Relaxed structures: Fddd TiSi2(001) on P212121 BaGeO3(001)

4 cells of TiSi2(001) on 3 of BaGeO3(001), with [110] along [100]; the film is strained by +3.5% and −3.4% in the plane and +0.3% along its normal. The learned potential PET-MAD placed the film on the substrate, for up to three pairs of terminations. DFT then relaxed up to 6 Å on each side of the interface, with the rest of the substrate held and the rest of the film rigid, and the same atoms of each slab alone.

The interface (18 Ba, 18 Ge, 54 O, 48 Si and 24 Ti atoms), relaxed in r2SCAN+rVV10:
162
Lattice="4.5937 0 0 0 17.1001 0 0 0 43.2" pbc="T T F"
O 1.079 5.239 6.61
O 1.079 10.939 6.61
O 1.079 16.639 6.61
Ba 3.303 1.008 7.013
Ba 3.303 6.708 7.013
Ba 3.303 12.408 7.013
O 1.075 2.298 7.541
O 1.075 7.998 7.541
O 1.075 13.698 7.541
Ge 0.784 3.985 7.724
Ge 0.784 9.685 7.724
Ge 0.784 15.385 7.724
O 3.581 4.011 8.063
O 3.581 9.711 8.063
O 3.581 15.411 8.063
O 1.282 4.425 9.425
O 1.282 10.125 9.425
O 1.282 15.825 9.425
Ge 3.059 4.561 9.693
Ge 3.059 10.261 9.693
Ge 3.059 15.961 9.693
O 3.354 0.567 9.777
O 3.354 6.267 9.777
O 3.354 11.967 9.777
Ba 0.997 1.796 10.497
Ba 0.997 7.497 10.497
Ba 0.997 13.197 10.497
O 3.405 3.496 10.997
O 3.405 9.196 10.997
O 3.405 14.896 10.997
O 1.17 0.644 12.871
O 1.17 6.344 12.871
O 1.17 12.044 12.871
Ba 3.554 4.665 13.348
Ba 3.554 10.365 13.348
Ba 3.554 16.065 13.348
O 1.196 3.449 14.002
O 1.196 9.149 14.002
O 1.196 14.849 14.002
Ge 1.488 1.754 14.151
Ge 1.488 7.454 14.151
Ge 1.488 13.154 14.151
O 3.272 1.648 14.468
O 3.272 7.348 14.468
O 3.272 13.048 14.468
O 0.975 1.202 15.793
O 0.975 6.902 15.793
O 0.975 12.602 15.793
Ge 3.785 1.097 16.11
Ge 3.785 6.797 16.11
Ge 3.785 12.497 16.11
O 3.493 5.101 16.259
O 3.493 10.802 16.259
O 3.493 16.502 16.259
Ba 1.257 3.885 16.913
Ba 1.257 9.585 16.913
Ba 1.257 15.285 16.913
O 3.467 2.206 17.39
O 3.467 7.906 17.39
O 3.467 13.606 17.39
O 1.042 5.088 19.304
O 1.063 16.293 19.337
O 1.133 10.641 19.381
Ba 3.324 0.91 19.668
Ba 3.33 12.362 19.676
Ba 3.285 6.677 19.77
O 1.096 2.205 20.13
O 1.117 13.498 20.405
Ge 0.763 3.852 20.482
Ge 0.783 15.185 20.623
O 1.038 7.973 20.654
O 3.586 3.843 20.847
Ge 0.821 9.683 20.785
O 3.617 15.116 21.024
O 3.683 10.02 21.218
O 1.292 4.295 22.151
O 3.403 0.49 22.299
O 1.323 15.725 22.262
O 3.363 6.122 22.45
O 1.381 10.285 22.396
Ge 3.069 4.427 22.475
Ge 3.103 15.92 22.58
Ge 3.105 10.215 22.926
Ba 1.031 1.601 23.134
Ba 1.033 13.041 23.21
Ba 1.006 7.172 23.291
O 3.409 3.295 23.731
O 3.374 11.761 23.668
O 3.462 14.745 23.834
O 3.359 8.8 23.913
Si 3.37 14.578 25.69
Ti 3.372 3.376 25.784
Si 3.379 9.183 25.786
Si 3.385 0.569 25.874
Si 3.351 6.081 26.038
Si 1.054 10.184 26.029
Ti 3.368 11.874 25.979
Si 1.095 4.883 26.076
Si 1.059 1.873 26.185
Si 1.101 13.619 26.18
Ti 1.087 16.215 26.17
Ti 1.067 7.588 26.288
Ti 3.367 16.171 28.027
Si 3.358 1.939 28.07
Si 3.383 4.747 28.131
Ti 3.374 7.642 28.074
Si 3.365 10.446 28.12
Ti 1.076 11.887 28.067
Si 3.379 13.36 28.107
Si 1.092 0.553 28.201
Ti 1.07 3.374 28.182
Si 1.051 6.12 28.22
Si 1.102 9.108 28.212
Si 1.053 14.784 28.232
Si 4.498 12.584 30.246
Ti 4.515 1.236 30.312
Si 2.251 2.675 30.285
Si 4.5 4.035 30.303
Ti 2.227 5.478 30.328
Si 4.544 6.97 30.289
Si 2.207 8.29 30.291
Ti 4.516 9.778 30.325
Si 2.25 11.237 30.254
Ti 2.226 14.042 30.318
Si 4.517 15.532 30.288
Si 2.201 16.851 30.277
Ti 2.223 1.222 32.364
Si 4.536 2.689 32.409
Si 2.208 4.029 32.41
Ti 4.52 5.497 32.364
Si 2.239 6.964 32.409
Si 4.505 8.304 32.41
Ti 2.223 9.772 32.364
Si 4.536 11.239 32.409
Si 2.208 12.579 32.41
Ti 4.52 14.047 32.364
Si 2.239 15.514 32.409
Si 4.505 16.854 32.41
Si 3.392 0.509 34.492
Si 1.052 1.927 34.493
Si 1.095 4.784 34.492
Si 3.349 6.202 34.493
Si 3.392 9.059 34.492
Si 1.052 10.477 34.493
Si 1.095 13.334 34.492
Si 3.349 14.752 34.493
Ti 3.371 3.356 34.583
Ti 1.074 7.631 34.583
Ti 3.371 11.906 34.583
Ti 1.074 16.181 34.583
Si 1.079 0.681 36.622
Si 3.363 1.755 36.62
Ti 1.074 3.356 36.576
Si 3.376 4.956 36.622
Si 1.066 6.03 36.62
Ti 3.371 7.631 36.576
Si 1.079 9.231 36.622
Si 3.363 10.305 36.62
Ti 1.074 11.906 36.576
Si 3.376 13.506 36.622
Si 1.066 14.58 36.62
Ti 3.371 16.181 36.576

The strained slab of Fddd TiSi2(001) alone (48 Si and 24 Ti atoms), relaxed in r2SCAN+rVV10:
72
Lattice="4.5937 0 0 0 17.1001 0 0 0 24" pbc="T T F"
Si 3.384 0.722 6.672
Si 1.059 1.735 6.672
Si 1.087 4.997 6.672
Si 3.356 6.01 6.672
Si 3.384 9.272 6.672
Si 1.059 10.285 6.672
Si 1.087 13.547 6.672
Si 3.356 14.56 6.672
Ti 3.37 3.366 6.775
Ti 1.073 7.641 6.775
Ti 3.37 11.916 6.775
Ti 1.073 16.191 6.775
Ti 1.073 3.366 8.72
Ti 3.37 7.641 8.72
Ti 1.073 11.916 8.72
Ti 3.37 16.191 8.72
Si 1.091 0.546 8.832
Si 3.352 1.912 8.832
Si 3.388 4.821 8.832
Si 1.055 6.187 8.832
Si 1.091 9.096 8.832
Si 3.352 10.462 8.832
Si 3.388 13.371 8.832
Si 1.055 14.737 8.832
Si 2.236 2.704 10.927
Si 4.503 4.029 10.927
Si 4.533 6.979 10.927
Si 2.206 8.304 10.927
Si 2.236 11.254 10.927
Si 4.503 12.579 10.927
Si 4.533 15.529 10.927
Si 2.206 16.854 10.927
Ti 4.518 1.229 10.973
Ti 2.221 5.504 10.973
Ti 4.518 9.779 10.973
Ti 2.221 14.054 10.973
Ti 2.222 1.23 13.011
Ti 4.519 5.505 13.011
Ti 2.222 9.78 13.011
Ti 4.519 14.055 13.011
Si 4.534 2.697 13.056
Si 2.207 4.037 13.057
Si 2.237 6.972 13.056
Si 4.503 8.312 13.057
Si 4.534 11.247 13.056
Si 2.207 12.586 13.057
Si 2.237 15.522 13.056
Si 4.503 16.862 13.057
Si 3.39 0.516 15.139
Si 1.051 1.934 15.14
Si 1.093 4.792 15.139
Si 3.348 6.209 15.14
Si 3.39 9.066 15.139
Si 1.051 10.485 15.14
Si 1.093 13.341 15.139
Si 3.348 14.759 15.14
Ti 3.369 3.363 15.229
Ti 1.072 7.638 15.229
Ti 3.369 11.913 15.229
Ti 1.072 16.189 15.229
Ti 1.072 3.364 17.223
Ti 3.369 7.639 17.223
Ti 1.072 11.914 17.223
Ti 3.369 16.189 17.223
Si 1.078 0.689 17.269
Si 3.362 1.762 17.267
Si 3.375 4.964 17.269
Si 1.065 6.037 17.267
Si 1.078 9.239 17.269
Si 3.362 10.312 17.267
Si 3.375 13.514 17.269
Si 1.065 14.588 17.267
